Relaxed crystal structures

KTiCl3 (Pnma), relaxed in r2SCAN+rVV10:
{"group": "Pnma", "cell": {"a": 6.038, "b": 7.053, "c": 11.638}, "sites": [["K", "4c", 0.7468, 0.25, 0.5878], ["Ti", "4c", 0.0876, 0.25, 0.25], ["Cl", "4c", 0.3388, 0.25, 0.4213], ["Cl", "8d", 0.3381, 0.4972, 0.163]]}

RbNbCl3 (P63/mmc), relaxed in r2SCAN+rVV10:
{"group": "P6_3/mmc", "cell": {"a": 7.236, "c": 5.672}, "sites": [["Rb", "2d", "1/3", "2/3", 0.75], ["Nb", "2a", 0, 0, 0], ["Cl", "6h", 0.1717, 0.3434, 0.25]]}

CsAgCl3 (I4/mcm), relaxed in r2SCAN+rVV10:
{"group": "I4/mcm", "cell": {"a": 7.261, "c": 10.145}, "sites": [["Cs", "4a", 0, 0, 0.25], ["Ag", "4d", 0, 0.5, 0], ["Cl", "4b", 0, 0.5, 0.25], ["Cl", "8h", 0.2394, 0.7394, 0]]}

CsZrCl3 (P63/mmc), relaxed in r2SCAN+rVV10:
{"group": "P6_3/mmc", "cell": {"a": 7.516, "c": 5.78}, "sites": [["Cs", "2c", "1/3", "2/3", 0.25], ["Zr", "2a", 0, 0, 0], ["Cl", "6h", 0.8296, 0.6592, 0.25]]}

CsTiCl3 (Imm2), relaxed in r2SCAN+rVV10:
{"group": "Imm2", "cell": {"a": 7.282, "b": 11.901, "c": 12.501}, "sites": [["Cs", "2a", 0, 0, 0], ["Cs", "2b", 0, 0.5, 0.0023], ["Cs", "4d", 0, 0.2503, 0.3348], ["Ti", "4d", 0, 0.1339, 0.6698], ["Ti", "4d", 0, 0.3843, 0.6678], ["Cl", "2a", 0, 0, 0.5124], ["Cl", "2b", 0, 0.5, 0.5009], ["Cl", "4c", 0.2369, 0, 0.7482], ["Cl", "4c", 0.2457, 0, 0.248], ["Cl", "4d", 0, 0.2554, 0.8317], ["Cl", "8e", 0.2414, 0.2545, 0.5873]]}

KTiCl3 (Pnma), relaxed in r2SCAN:
{"group": "Pnma", "cell": {"a": 6.112, "b": 7.164, "c": 11.777}, "sites": [["K", "4c", 0.7516, 0.25, 0.5862], ["Ti", "4c", 0.0943, 0.25, 0.2499], ["Cl", "4c", 0.3454, 0.25, 0.4193], ["Cl", "8d", 0.3449, 0.4931, 0.164]]}

InTiCl3 (Pnma), relaxed in r2SCAN+rVV10:
{"group": "Pnma", "cell": {"a": 5.992, "b": 6.998, "c": 11.848}, "sites": [["In", "4c", 0.7484, 0.25, 0.5845], ["Ti", "4c", 0.0679, 0.25, 0.2497], ["Cl", "4c", 0.3185, 0.25, 0.4189], ["Cl", "8d", 0.3192, 0.4984, 0.1635]]}
